Relaxed structures from a DFT study of these cases:
- a 2-atom Cu cluster on Pt(111)
- a single Cu adatom on Pt(111)
- a 3-atom Cu cluster on Pt(111)
- a 4-atom Cu cluster on Pt(111)
- a 5-atom Cu cluster on Pt(111)
- a 6-atom Cu cluster on Pt(111)

They can include metastable forms and reference structures, such as a clean host or a free molecule. Learned potentials proposed many of the starting structures, and made any amorphous part.

A clean slab (Pt64), relaxed in r2SCAN+rVV10 with the first 32 atoms held:
64
Lattice="11.1036 0 0 5.5518 9.616 0 0 0 25.3" pbc="T T F"
Pt 1.388 0.801 2
Pt 4.164 0.801 2
Pt 6.94 0.801 2
Pt 9.716 0.801 2
Pt 2.776 3.205 2
Pt 5.552 3.205 2
Pt 8.328 3.205 2
Pt 11.104 3.205 2
Pt 4.164 5.609 2
Pt 6.94 5.609 2
Pt 9.716 5.609 2
Pt 12.492 5.609 2
Pt 5.552 8.013 2
Pt 8.328 8.013 2
Pt 11.104 8.013 2
Pt 13.879 8.013 2
Pt 2.776 1.603 4.267
Pt 5.552 1.603 4.267
Pt 8.328 1.603 4.267
Pt 11.104 1.603 4.267
Pt 4.164 4.007 4.267
Pt 6.94 4.007 4.267
Pt 9.716 4.007 4.267
Pt 12.492 4.007 4.267
Pt 5.552 6.411 4.267
Pt 8.328 6.411 4.267
Pt 11.104 6.411 4.267
Pt 13.879 6.411 4.267
Pt 6.94 8.815 4.267
Pt 9.716 8.815 4.267
Pt 12.492 8.815 4.267
Pt 15.267 8.815 4.267
Pt 0 0 6.508
Pt 2.776 0 6.508
Pt 5.552 0 6.508
Pt 8.328 0 6.508
Pt 1.388 2.404 6.508
Pt 4.164 2.404 6.508
Pt 6.94 2.404 6.508
Pt 9.716 2.404 6.508
Pt 2.776 4.808 6.508
Pt 5.552 4.808 6.508
Pt 8.328 4.808 6.508
Pt 11.104 4.808 6.508
Pt 4.164 7.212 6.508
Pt 6.94 7.212 6.508
Pt 9.716 7.212 6.508
Pt 12.492 7.212 6.508
Pt 1.388 0.801 8.786
Pt 4.164 0.801 8.786
Pt 6.94 0.801 8.786
Pt 9.716 0.801 8.786
Pt 2.776 3.205 8.786
Pt 5.552 3.205 8.786
Pt 8.328 3.205 8.786
Pt 11.104 3.205 8.786
Pt 4.164 5.609 8.786
Pt 6.94 5.609 8.786
Pt 9.716 5.609 8.786
Pt 12.492 5.609 8.786
Pt 5.552 8.013 8.786
Pt 8.328 8.013 8.786
Pt 11.104 8.013 8.786
Pt 13.879 8.013 8.786

A slab (CuPt64), relaxed in r2SCAN+rVV10 with the first 32 atoms held:
65
Lattice="11.1036 0 0 5.5518 9.616 0 0 0 25.3" pbc="T T F"
Pt 1.388 0.801 2
Pt 4.164 0.801 2
Pt 6.94 0.801 2
Pt 9.716 0.801 2
Pt 2.776 3.205 2
Pt 5.552 3.205 2
Pt 8.328 3.205 2
Pt 11.104 3.205 2
Pt 4.164 5.609 2
Pt 6.94 5.609 2
Pt 9.716 5.609 2
Pt 12.492 5.609 2
Pt 5.552 8.013 2
Pt 8.328 8.013 2
Pt 11.104 8.013 2
Pt 13.879 8.013 2
Pt 2.776 1.603 4.266
Pt 5.552 1.603 4.266
Pt 8.328 1.603 4.266
Pt 11.104 1.603 4.266
Pt 4.164 4.007 4.266
Pt 6.94 4.007 4.266
Pt 9.716 4.007 4.266
Pt 12.492 4.007 4.266
Pt 5.552 6.411 4.266
Pt 8.328 6.411 4.266
Pt 11.104 6.411 4.266
Pt 13.879 6.411 4.266
Pt 6.94 8.815 4.266
Pt 9.716 8.815 4.266
Pt 12.492 8.815 4.266
Pt 15.267 8.815 4.266
Pt 0.01 0.006 6.516
Pt 2.779 0.007 6.521
Pt 5.549 0.007 6.516
Pt 8.332 0.002 6.506
Pt 1.395 2.404 6.522
Pt 4.163 2.404 6.522
Pt 6.942 2.406 6.51
Pt 9.721 2.406 6.51
Pt 2.78 4.803 6.516
Pt 5.554 4.81 6.51
Pt 8.332 4.811 6.508
Pt 11.109 4.81 6.51
Pt 4.167 7.215 6.506
Pt 6.944 7.216 6.51
Pt 9.719 7.216 6.51
Pt 12.496 7.215 6.506
Pt 1.333 0.77 8.802
Pt 4.23 0.77 8.802
Pt 6.965 0.803 8.795
Pt 9.701 0.803 8.795
Pt 5.564 3.213 8.793
Pt 8.332 3.213 8.794
Pt 11.101 3.214 8.793
Pt 2.781 3.28 8.803
Pt 4.177 5.632 8.795
Pt 6.948 5.611 8.794
Pt 9.716 5.611 8.793
Pt 12.488 5.633 8.795
Pt 5.545 8.002 8.795
Pt 8.333 8.009 8.793
Pt 11.121 8.001 8.795
Pt 13.885 8.018 8.799
Cu 2.781 1.606 10.614

A slab (CuPt64), relaxed in r2SCAN+rVV10 with the first 32 atoms held:
65
Lattice="11.1036 0 0 5.5518 9.616 0 0 0 25.3" pbc="T T F"
Pt 1.388 0.801 2
Pt 4.164 0.801 2
Pt 6.94 0.801 2
Pt 9.716 0.801 2
Pt 2.776 3.205 2
Pt 5.552 3.205 2
Pt 8.328 3.205 2
Pt 11.104 3.205 2
Pt 4.164 5.609 2
Pt 6.94 5.609 2
Pt 9.716 5.609 2
Pt 12.492 5.609 2
Pt 5.552 8.013 2
Pt 8.328 8.013 2
Pt 11.104 8.013 2
Pt 13.879 8.013 2
Pt 2.776 1.603 4.266
Pt 5.552 1.603 4.266
Pt 8.328 1.603 4.266
Pt 11.104 1.603 4.266
Pt 4.164 4.007 4.266
Pt 6.94 4.007 4.266
Pt 9.716 4.007 4.266
Pt 12.492 4.007 4.266
Pt 5.552 6.411 4.266
Pt 8.328 6.411 4.266
Pt 11.104 6.411 4.266
Pt 13.879 6.411 4.266
Pt 6.94 8.815 4.266
Pt 9.716 8.815 4.266
Pt 12.492 8.815 4.266
Pt 15.267 8.815 4.266
Pt -0.001 0 6.509
Pt 2.778 0.002 6.506
Pt 8.325 0.002 6.507
Pt 4.162 2.405 6.51
Pt 6.941 2.405 6.51
Pt 9.718 2.405 6.513
Pt 12.488 2.405 6.513
Pt 5.552 4.806 6.506
Pt 8.33 4.81 6.513
Pt 11.102 4.808 6.535
Pt 13.876 4.81 6.513
Pt 4.164 7.213 6.509
Pt 6.939 7.213 6.509
Pt 9.714 7.209 6.513
Pt 12.491 7.209 6.514
Pt 11.103 9.614 6.51
Pt 1.395 0.787 8.792
Pt 4.165 0.803 8.796
Pt 6.936 0.804 8.796
Pt 9.705 0.787 8.792
Pt 11.102 3.145 8.805
Pt 2.783 3.2 8.791
Pt 5.551 3.203 8.796
Pt 8.318 3.201 8.794
Pt 4.178 5.608 8.791
Pt 6.921 5.609 8.792
Pt 9.661 5.64 8.805
Pt 12.542 5.639 8.805
Pt 5.549 8.013 8.794
Pt 8.318 8.028 8.792
Pt 11.102 8.024 8.791
Pt 13.885 8.028 8.791
Cu 11.1 4.807 10.638

A clean slab (Pt64), relaxed in RPBE with the first 32 atoms held:
64
Lattice="11.2939 0 0 5.6469 9.7808 0 0 0 25.7336" pbc="T T F"
Pt 1.412 0.815 2.034
Pt 4.235 0.815 2.034
Pt 7.059 0.815 2.034
Pt 9.882 0.815 2.034
Pt 2.824 3.26 2.034
Pt 5.647 3.26 2.034
Pt 8.47 3.26 2.034
Pt 11.294 3.26 2.034
Pt 4.235 5.705 2.034
Pt 7.059 5.705 2.034
Pt 9.882 5.705 2.034
Pt 12.706 5.705 2.034
Pt 5.647 8.151 2.034
Pt 8.47 8.151 2.034
Pt 11.294 8.151 2.034
Pt 14.117 8.151 2.034
Pt 2.824 1.63 4.34
Pt 5.647 1.63 4.34
Pt 8.47 1.63 4.34
Pt 11.294 1.63 4.34
Pt 4.235 4.075 4.34
Pt 7.059 4.075 4.34
Pt 9.882 4.075 4.34
Pt 12.706 4.075 4.34
Pt 5.647 6.521 4.34
Pt 8.47 6.521 4.34
Pt 11.294 6.521 4.34
Pt 14.117 6.521 4.34
Pt 7.059 8.966 4.34
Pt 9.882 8.966 4.34
Pt 12.706 8.966 4.34
Pt 15.529 8.966 4.34
Pt 0 0 6.619
Pt 2.824 0 6.619
Pt 5.647 0 6.619
Pt 8.47 0 6.619
Pt 1.412 2.445 6.619
Pt 4.235 2.445 6.619
Pt 7.059 2.445 6.619
Pt 9.882 2.445 6.619
Pt 2.824 4.89 6.619
Pt 5.647 4.89 6.619
Pt 8.47 4.89 6.619
Pt 11.294 4.89 6.619
Pt 4.235 7.335 6.619
Pt 7.059 7.335 6.619
Pt 9.882 7.335 6.619
Pt 12.706 7.335 6.619
Pt 1.412 0.815 8.937
Pt 4.235 0.815 8.937
Pt 7.059 0.815 8.937
Pt 9.882 0.815 8.937
Pt 2.824 3.26 8.937
Pt 5.647 3.26 8.937
Pt 8.47 3.26 8.937
Pt 11.294 3.26 8.937
Pt 4.235 5.705 8.937
Pt 7.059 5.705 8.937
Pt 9.882 5.705 8.937
Pt 12.706 5.705 8.937
Pt 5.647 8.151 8.937
Pt 8.47 8.151 8.937
Pt 11.294 8.151 8.937
Pt 14.117 8.151 8.937

A slab (CuPt64), relaxed in RPBE with the first 32 atoms held:
65
Lattice="11.2939 0 0 5.6469 9.7808 0 0 0 25.7336" pbc="T T F"
Pt 1.412 0.815 2.034
Pt 4.235 0.815 2.034
Pt 7.059 0.815 2.034
Pt 9.883 0.815 2.034
Pt 2.824 3.26 2.034
Pt 5.647 3.26 2.034
Pt 8.471 3.26 2.034
Pt 11.294 3.26 2.034
Pt 4.235 5.705 2.034
Pt 7.059 5.705 2.034
Pt 9.883 5.705 2.034
Pt 12.706 5.705 2.034
Pt 5.647 8.15 2.034
Pt 8.471 8.15 2.034
Pt 11.294 8.15 2.034
Pt 14.117 8.15 2.034
Pt 2.824 1.631 4.339
Pt 5.647 1.631 4.339
Pt 8.471 1.631 4.339
Pt 11.294 1.631 4.339
Pt 4.235 4.076 4.339
Pt 7.059 4.076 4.339
Pt 9.883 4.076 4.339
Pt 12.706 4.076 4.339
Pt 5.647 6.521 4.339
Pt 8.471 6.521 4.339
Pt 11.294 6.521 4.339
Pt 14.117 6.521 4.339
Pt 7.059 8.966 4.339
Pt 9.883 8.966 4.339
Pt 12.706 8.966 4.339
Pt 15.529 8.966 4.339
Pt 0.01 0.006 6.624
Pt 2.824 0.007 6.629
Pt 5.639 0.006 6.624
Pt 8.471 0 6.611
Pt 1.417 2.444 6.629
Pt 4.231 2.444 6.629
Pt 7.058 2.446 6.615
Pt 9.885 2.445 6.615
Pt 2.824 4.881 6.624
Pt 5.646 4.89 6.615
Pt 8.471 4.892 6.613
Pt 11.297 4.89 6.615
Pt 7.06 7.339 6.615
Pt 9.883 7.339 6.615
Pt 12.707 7.337 6.611
Pt 15.529 7.337 6.611
Pt 7.081 0.815 8.934
Pt 9.864 0.815 8.934
Pt 5.658 3.268 8.931
Pt 8.473 3.267 8.932
Pt 11.287 3.268 8.931
Pt 4.245 5.726 8.934
Pt 7.065 5.706 8.932
Pt 9.881 5.706 8.932
Pt 12.7 5.726 8.934
Pt 5.636 8.136 8.934
Pt 8.473 8.142 8.931
Pt 11.309 8.137 8.934
Pt 14.12 8.153 8.938
Pt 1.353 0.782 8.952
Pt 4.298 0.782 8.952
Pt 2.825 3.333 8.952
Cu 2.825 1.632 10.821

A clean slab (Pt64), relaxed in PBEsol with the first 32 atoms held:
64
Lattice="11.0829 0 0 5.5415 9.5981 0 0 0 25.2529" pbc="T T F"
Pt 1.385 0.8 1.996
Pt 4.156 0.8 1.996
Pt 6.927 0.8 1.996
Pt 9.697 0.8 1.996
Pt 2.771 3.199 1.996
Pt 5.541 3.199 1.996
Pt 8.312 3.199 1.996
Pt 11.083 3.199 1.996
Pt 4.156 5.599 1.996
Pt 6.927 5.599 1.996
Pt 9.697 5.599 1.996
Pt 12.468 5.599 1.996
Pt 5.541 7.998 1.996
Pt 8.312 7.998 1.996
Pt 11.083 7.998 1.996
Pt 13.854 7.998 1.996
Pt 2.771 1.6 4.259
Pt 5.541 1.6 4.259
Pt 8.312 1.6 4.259
Pt 11.083 1.6 4.259
Pt 4.156 3.999 4.259
Pt 6.927 3.999 4.259
Pt 9.697 3.999 4.259
Pt 12.468 3.999 4.259
Pt 5.541 6.399 4.259
Pt 8.312 6.399 4.259
Pt 11.083 6.399 4.259
Pt 13.854 6.399 4.259
Pt 6.927 8.798 4.259
Pt 9.697 8.798 4.259
Pt 12.468 8.798 4.259
Pt 15.239 8.798 4.259
Pt 0 0 6.495
Pt 2.771 0 6.495
Pt 5.541 0 6.495
Pt 8.312 0 6.495
Pt 1.385 2.4 6.495
Pt 4.156 2.4 6.495
Pt 6.927 2.4 6.495
Pt 9.697 2.4 6.495
Pt 2.771 4.799 6.495
Pt 5.541 4.799 6.495
Pt 8.312 4.799 6.495
Pt 11.083 4.799 6.495
Pt 4.156 7.199 6.495
Pt 6.927 7.199 6.495
Pt 9.697 7.199 6.495
Pt 12.468 7.199 6.495
Pt 1.385 0.8 8.762
Pt 4.156 0.8 8.762
Pt 6.927 0.8 8.762
Pt 9.697 0.8 8.762
Pt 2.771 3.199 8.762
Pt 5.541 3.199 8.762
Pt 8.312 3.199 8.762
Pt 11.083 3.199 8.762
Pt 4.156 5.599 8.762
Pt 6.927 5.599 8.762
Pt 9.697 5.599 8.762
Pt 12.468 5.599 8.762
Pt 5.541 7.998 8.762
Pt 8.312 7.998 8.762
Pt 11.083 7.998 8.762
Pt 13.854 7.998 8.762

A slab (CuPt64), relaxed in PBEsol with the first 32 atoms held:
65
Lattice="11.0829 0 0 5.5415 9.5981 0 0 0 25.2529" pbc="T T F"
Pt 1.386 0.799 1.996
Pt 4.156 0.799 1.996
Pt 6.927 0.799 1.996
Pt 9.698 0.799 1.996
Pt 2.771 3.199 1.996
Pt 5.542 3.199 1.996
Pt 8.312 3.199 1.996
Pt 11.083 3.199 1.996
Pt 4.156 5.599 1.996
Pt 6.927 5.599 1.996
Pt 9.698 5.599 1.996
Pt 12.469 5.599 1.996
Pt 5.542 7.998 1.996
Pt 8.312 7.998 1.996
Pt 11.083 7.998 1.996
Pt 13.853 7.998 1.996
Pt 2.771 1.6 4.258
Pt 5.542 1.6 4.258
Pt 8.312 1.6 4.258
Pt 11.083 1.6 4.258
Pt 4.156 4 4.258
Pt 6.927 4 4.258
Pt 9.698 4 4.258
Pt 12.469 4 4.258
Pt 5.542 6.399 4.258
Pt 8.312 6.399 4.258
Pt 11.083 6.399 4.258
Pt 13.853 6.399 4.258
Pt 6.927 8.799 4.258
Pt 9.698 8.799 4.258
Pt 12.469 8.799 4.258
Pt 15.239 8.799 4.258
Pt 0.01 0.006 6.503
Pt 2.774 0.007 6.509
Pt 5.539 0.007 6.503
Pt 8.316 0.002 6.493
Pt 1.393 2.4 6.509
Pt 4.155 2.4 6.509
Pt 6.929 2.402 6.497
Pt 9.703 2.402 6.497
Pt 2.775 4.794 6.504
Pt 5.544 4.801 6.497
Pt 8.316 4.802 6.495
Pt 11.088 4.801 6.497
Pt 4.159 7.202 6.493
Pt 6.931 7.203 6.497
Pt 9.701 7.203 6.497
Pt 12.473 7.202 6.493
Pt 1.33 0.769 8.779
Pt 4.223 0.768 8.779
Pt 6.952 0.801 8.771
Pt 9.683 0.801 8.771
Pt 5.553 3.207 8.769
Pt 8.317 3.207 8.77
Pt 11.081 3.208 8.77
Pt 2.776 3.274 8.779
Pt 4.169 5.622 8.771
Pt 6.935 5.601 8.77
Pt 9.698 5.6 8.77
Pt 12.465 5.622 8.771
Pt 5.534 7.987 8.771
Pt 8.317 7.994 8.77
Pt 11.101 7.986 8.771
Pt 13.859 8.003 8.776
Cu 2.776 1.603 10.586

A slab (Cu2Pt64), relaxed in r2SCAN+rVV10 with the first 32 atoms held:
66
Lattice="11.1036 0 0 5.5518 9.616 0 0 0 25.3" pbc="T T F"
Pt 1.388 0.801 2
Pt 4.164 0.801 2
Pt 6.94 0.801 2
Pt 9.716 0.801 2
Pt 2.776 3.205 2
Pt 5.552 3.205 2
Pt 8.328 3.205 2
Pt 11.104 3.205 2
Pt 4.164 5.609 2
Pt 6.94 5.609 2
Pt 9.716 5.609 2
Pt 12.492 5.609 2
Pt 5.552 8.013 2
Pt 8.328 8.013 2
Pt 11.104 8.013 2
Pt 13.879 8.013 2
Pt 2.776 1.603 4.266
Pt 5.552 1.603 4.266
Pt 8.328 1.603 4.266
Pt 11.104 1.603 4.266
Pt 4.164 4.007 4.266
Pt 6.94 4.007 4.266
Pt 9.716 4.007 4.266
Pt 12.492 4.007 4.266
Pt 5.552 6.411 4.266
Pt 8.328 6.411 4.266
Pt 11.104 6.411 4.266
Pt 13.879 6.411 4.266
Pt 6.94 8.815 4.266
Pt 9.716 8.815 4.266
Pt 12.492 8.815 4.266
Pt 15.267 8.815 4.266
Pt 2.775 0.002 6.509
Pt 5.558 0.003 6.503
Pt 8.327 0.008 6.503
Pt 11.097 0.002 6.503
Pt 4.166 2.407 6.517
Pt 6.935 2.413 6.516
Pt 9.718 2.413 6.516
Pt 12.486 2.407 6.516
Pt 5.544 4.804 6.525
Pt 8.326 4.81 6.511
Pt 11.107 4.804 6.524
Pt 13.877 4.809 6.524
Pt 4.162 7.208 6.513
Pt 6.937 7.211 6.508
Pt 9.717 7.211 6.507
Pt 12.492 7.208 6.514
Pt 2.77 3.114 8.748
Pt 1.362 0.767 8.792
Pt 4.175 0.765 8.792
Pt 6.942 0.801 8.802
Pt 9.699 0.802 8.802
Pt 5.595 3.185 8.832
Pt 8.321 3.207 8.803
Pt 11.049 3.186 8.833
Pt 6.938 5.615 8.797
Pt 9.701 5.614 8.797
Pt 4.168 5.689 8.801
Pt 12.471 5.689 8.802
Pt 5.554 8.033 8.796
Pt 8.319 8.004 8.794
Pt 11.086 8.033 8.795
Pt 13.872 8.053 8.792
Cu 4.042 4.04 10.642
Cu 12.601 4.04 10.643

A slab (Cu2Pt64), relaxed in RPBE with the first 32 atoms held:
66
Lattice="11.2939 0 0 5.6469 9.7808 0 0 0 25.7336" pbc="T T F"
Pt 1.412 0.815 2.034
Pt 4.235 0.815 2.034
Pt 7.059 0.815 2.034
Pt 9.883 0.815 2.034
Pt 2.824 3.26 2.034
Pt 5.647 3.26 2.034
Pt 8.471 3.26 2.034
Pt 11.294 3.26 2.034
Pt 4.235 5.705 2.034
Pt 7.059 5.705 2.034
Pt 9.883 5.705 2.034
Pt 12.706 5.705 2.034
Pt 5.647 8.15 2.034
Pt 8.471 8.15 2.034
Pt 11.294 8.15 2.034
Pt 14.117 8.15 2.034
Pt 2.824 1.631 4.339
Pt 5.647 1.631 4.339
Pt 8.471 1.631 4.339
Pt 11.294 1.631 4.339
Pt 4.235 4.076 4.339
Pt 7.059 4.076 4.339
Pt 9.883 4.076 4.339
Pt 12.706 4.076 4.339
Pt 5.647 6.521 4.339
Pt 8.471 6.521 4.339
Pt 11.294 6.521 4.339
Pt 14.117 6.521 4.339
Pt 7.059 8.966 4.339
Pt 9.883 8.966 4.339
Pt 12.706 8.966 4.339
Pt 15.529 8.966 4.339
Pt 2.822 0.002 6.615
Pt 5.651 0.002 6.609
Pt 8.469 0.007 6.609
Pt 11.286 0.002 6.609
Pt 4.234 2.451 6.629
Pt 7.051 2.454 6.624
Pt 9.887 2.454 6.624
Pt 12.704 2.45 6.63
Pt 5.639 4.886 6.632
Pt 8.469 4.891 6.617
Pt 11.299 4.886 6.632
Pt 14.116 4.891 6.635
Pt 4.232 7.328 6.622
Pt 7.055 7.333 6.614
Pt 9.882 7.334 6.614
Pt 12.705 7.328 6.622
Pt 1.39 0.778 8.933
Pt 4.251 0.778 8.932
Pt 7.065 0.815 8.943
Pt 9.87 0.816 8.943
Pt 2.821 3.169 8.912
Pt 8.468 3.263 8.943
Pt 7.064 5.713 8.938
Pt 9.871 5.713 8.938
Pt 8.467 8.144 8.937
Pt 5.653 8.171 8.937
Pt 11.281 8.171 8.937
Pt 14.114 8.191 8.933
Pt 5.695 3.241 8.98
Pt 11.241 3.241 8.98
Pt 4.247 5.786 8.952
Pt 12.688 5.786 8.952
Cu 4.127 4.113 10.855
Cu 12.81 4.113 10.855

A slab (Cu2Pt64), relaxed in PBEsol with the first 32 atoms held:
66
Lattice="11.0829 0 0 5.5415 9.5981 0 0 0 25.2529" pbc="T T F"
Pt 1.386 0.799 1.996
Pt 4.156 0.799 1.996
Pt 6.927 0.799 1.996
Pt 9.698 0.799 1.996
Pt 2.771 3.199 1.996
Pt 5.542 3.199 1.996
Pt 8.312 3.199 1.996
Pt 11.083 3.199 1.996
Pt 4.156 5.599 1.996
Pt 6.927 5.599 1.996
Pt 9.698 5.599 1.996
Pt 12.469 5.599 1.996
Pt 5.542 7.998 1.996
Pt 8.312 7.998 1.996
Pt 11.083 7.998 1.996
Pt 13.853 7.998 1.996
Pt 2.771 1.6 4.258
Pt 5.542 1.6 4.258
Pt 8.312 1.6 4.258
Pt 11.083 1.6 4.258
Pt 4.156 4 4.258
Pt 6.927 4 4.258
Pt 9.698 4 4.258
Pt 12.469 4 4.258
Pt 5.542 6.399 4.258
Pt 8.312 6.399 4.258
Pt 11.083 6.399 4.258
Pt 13.853 6.399 4.258
Pt 6.927 8.799 4.258
Pt 9.698 8.799 4.258
Pt 12.469 8.799 4.258
Pt 15.239 8.799 4.258
Pt 2.77 0.002 6.496
Pt 5.547 0.003 6.49
Pt 8.312 0.008 6.49
Pt 11.076 0.002 6.49
Pt 4.158 2.402 6.504
Pt 6.922 2.408 6.503
Pt 9.7 2.408 6.503
Pt 12.463 2.402 6.504
Pt 5.534 4.795 6.512
Pt 8.311 4.801 6.498
Pt 11.087 4.795 6.512
Pt 13.851 4.801 6.511
Pt 4.154 7.195 6.501
Pt 6.924 7.197 6.495
Pt 9.698 7.198 6.495
Pt 12.469 7.195 6.501
Pt 2.765 3.108 8.725
Pt 1.359 0.766 8.768
Pt 4.168 0.764 8.768
Pt 6.929 0.799 8.778
Pt 9.681 0.801 8.778
Pt 5.584 3.179 8.809
Pt 8.306 3.201 8.779
Pt 11.028 3.18 8.809
Pt 6.925 5.604 8.773
Pt 9.683 5.604 8.773
Pt 4.16 5.679 8.778
Pt 12.447 5.679 8.779
Pt 5.544 8.018 8.772
Pt 8.304 7.989 8.771
Pt 11.065 8.018 8.772
Pt 13.846 8.038 8.768
Cu 4.035 4.033 10.615
Cu 12.578 4.032 10.616

A slab (Cu3Pt64), relaxed in r2SCAN+rVV10 with the first 32 atoms held:
67
Lattice="11.1036 0 0 5.5518 9.616 0 0 0 25.3" pbc="T T F"
Pt 1.388 0.801 2
Pt 4.164 0.801 2
Pt 6.94 0.801 2
Pt 9.716 0.801 2
Pt 2.776 3.205 2
Pt 5.552 3.205 2
Pt 8.328 3.205 2
Pt 11.104 3.205 2
Pt 4.164 5.609 2
Pt 6.94 5.609 2
Pt 9.716 5.609 2
Pt 12.492 5.609 2
Pt 5.552 8.013 2
Pt 8.328 8.013 2
Pt 11.104 8.013 2
Pt 13.879 8.013 2
Pt 2.776 1.603 4.266
Pt 5.552 1.603 4.266
Pt 8.328 1.603 4.266
Pt 11.104 1.603 4.266
Pt 4.164 4.007 4.266
Pt 6.94 4.007 4.266
Pt 9.716 4.007 4.266
Pt 12.492 4.007 4.266
Pt 5.552 6.411 4.266
Pt 8.328 6.411 4.266
Pt 11.104 6.411 4.266
Pt 13.879 6.411 4.266
Pt 6.94 8.815 4.266
Pt 9.716 8.815 4.266
Pt 12.492 8.815 4.266
Pt 15.267 8.815 4.266
Pt 0.007 0.002 6.51
Pt 2.786 0.009 6.52
Pt 5.55 0.008 6.521
Pt 8.33 0.002 6.51
Pt 1.398 2.411 6.506
Pt 4.168 2.406 6.519
Pt 6.938 2.411 6.506
Pt 9.72 2.41 6.51
Pt 2.779 4.812 6.519
Pt 5.556 4.811 6.519
Pt 8.324 4.814 6.52
Pt 11.116 4.814 6.52
Pt 4.168 7.208 6.506
Pt 6.942 7.207 6.52
Pt 9.72 7.215 6.522
Pt 12.497 7.208 6.521
Pt 1.376 0.837 8.8
Pt 6.966 0.836 8.801
Pt 9.723 0.807 8.8
Pt 2.79 3.215 8.809
Pt 5.552 3.214 8.81
Pt 8.318 3.179 8.8
Pt 11.127 3.179 8.8
Pt 9.722 5.514 8.756
Pt 4.171 5.607 8.81
Pt 5.523 8.02 8.8
Pt 13.922 8.021 8.801
Pt 8.248 8.068 8.756
Pt 11.197 8.069 8.758
Pt 4.171 0.853 8.857
Pt 6.905 5.59 8.856
Pt 12.539 5.592 8.857
Cu 8.465 6.491 10.677
Cu 10.975 6.491 10.678
Cu 9.72 8.665 10.678

A slab (Cu3Pt64), relaxed in r2SCAN+rVV10 with the first 32 atoms held:
67
Lattice="11.1036 0 0 5.5518 9.616 0 0 0 25.3" pbc="T T F"
Pt 1.388 0.801 2
Pt 4.164 0.801 2
Pt 6.94 0.801 2
Pt 9.716 0.801 2
Pt 2.776 3.205 2
Pt 5.552 3.205 2
Pt 8.328 3.205 2
Pt 11.104 3.205 2
Pt 4.164 5.609 2
Pt 6.94 5.609 2
Pt 9.716 5.609 2
Pt 12.492 5.609 2
Pt 5.552 8.013 2
Pt 8.328 8.013 2
Pt 11.104 8.013 2
Pt 13.879 8.013 2
Pt 2.776 1.603 4.266
Pt 5.552 1.603 4.266
Pt 8.328 1.603 4.266
Pt 11.104 1.603 4.266
Pt 4.164 4.007 4.266
Pt 6.94 4.007 4.266
Pt 9.716 4.007 4.266
Pt 12.492 4.007 4.266
Pt 5.552 6.411 4.266
Pt 8.328 6.411 4.266
Pt 11.104 6.411 4.266
Pt 13.879 6.411 4.266
Pt 6.94 8.815 4.266
Pt 9.716 8.815 4.266
Pt 12.492 8.815 4.266
Pt 15.267 8.815 4.266
Pt 11.103 0.001 6.511
Pt 1.388 2.404 6.509
Pt 4.169 2.402 6.511
Pt 6.946 2.413 6.51
Pt 9.711 2.405 6.526
Pt 2.777 4.81 6.509
Pt 5.558 4.814 6.504
Pt 8.336 4.801 6.519
Pt 11.107 4.807 6.513
Pt 6.949 7.207 6.504
Pt 9.726 7.209 6.519
Pt 12.489 7.217 6.526
Pt 15.267 7.215 6.511
Pt 8.326 9.609 6.505
Pt 11.099 9.606 6.51
Pt 13.885 9.613 6.516
Pt 6.871 0.839 8.722
Pt 1.405 0.797 8.794
Pt 4.131 0.8 8.796
Pt 9.772 0.783 8.803
Pt 2.772 3.205 8.795
Pt 5.534 3.231 8.796
Pt 8.34 3.235 8.849
Pt 11.114 3.205 8.8
Pt 4.175 5.594 8.794
Pt 6.947 5.61 8.797
Pt 9.717 5.605 8.803
Pt 12.494 5.596 8.8
Pt 5.575 7.998 8.788
Pt 8.329 8.003 8.797
Pt 11.082 7.984 8.85
Pt 13.92 7.969 8.803
Cu 8.257 1.497 10.689
Cu 12.543 8.925 10.689
Cu 7.67 0.377 12.613

A slab (Cu3Pt64), relaxed in RPBE with the first 32 atoms held:
67
Lattice="11.2939 0 0 5.6469 9.7808 0 0 0 25.7336" pbc="T T F"
Pt 1.412 0.815 2.034
Pt 4.235 0.815 2.034
Pt 7.059 0.815 2.034
Pt 9.883 0.815 2.034
Pt 2.824 3.26 2.034
Pt 5.647 3.26 2.034
Pt 8.471 3.26 2.034
Pt 11.294 3.26 2.034
Pt 4.235 5.705 2.034
Pt 7.059 5.705 2.034
Pt 9.883 5.705 2.034
Pt 12.706 5.705 2.034
Pt 5.647 8.15 2.034
Pt 8.471 8.15 2.034
Pt 11.294 8.15 2.034
Pt 14.117 8.15 2.034
Pt 2.824 1.631 4.339
Pt 5.647 1.631 4.339
Pt 8.471 1.631 4.339
Pt 11.294 1.631 4.339
Pt 4.235 4.076 4.339
Pt 7.059 4.076 4.339
Pt 9.883 4.076 4.339
Pt 12.706 4.076 4.339
Pt 5.647 6.521 4.339
Pt 8.471 6.521 4.339
Pt 11.294 6.521 4.339
Pt 14.117 6.521 4.339
Pt 7.059 8.966 4.339
Pt 9.883 8.966 4.339
Pt 12.706 8.966 4.339
Pt 15.529 8.966 4.339
Pt 0.004 0 6.614
Pt 2.832 0.002 6.63
Pt 5.641 0.002 6.631
Pt 8.469 0 6.615
Pt 1.419 2.45 6.61
Pt 4.236 2.443 6.625
Pt 7.053 2.45 6.61
Pt 9.883 2.45 6.614
Pt 5.651 4.893 6.625
Pt 8.467 4.897 6.63
Pt 11.299 4.897 6.63
Pt 14.115 4.893 6.625
Pt 4.236 7.33 6.61
Pt 7.062 7.33 6.63
Pt 9.883 7.337 6.634
Pt 12.704 7.33 6.631
Pt 1.394 0.849 8.939
Pt 7.082 0.849 8.94
Pt 9.885 0.818 8.941
Pt 8.456 3.229 8.939
Pt 11.314 3.229 8.939
Pt 2.833 3.267 8.949
Pt 5.643 3.267 8.949
Pt 9.884 5.605 8.916
Pt 4.238 5.7 8.949
Pt 5.612 8.155 8.939
Pt 8.384 8.204 8.916
Pt 11.385 8.204 8.917
Pt 14.157 8.155 8.94
Pt 4.238 0.866 9
Pt 7.019 5.684 9
Pt 12.75 5.684 9
Cu 8.597 6.594 10.889
Cu 11.171 6.595 10.889
Cu 9.884 8.824 10.889
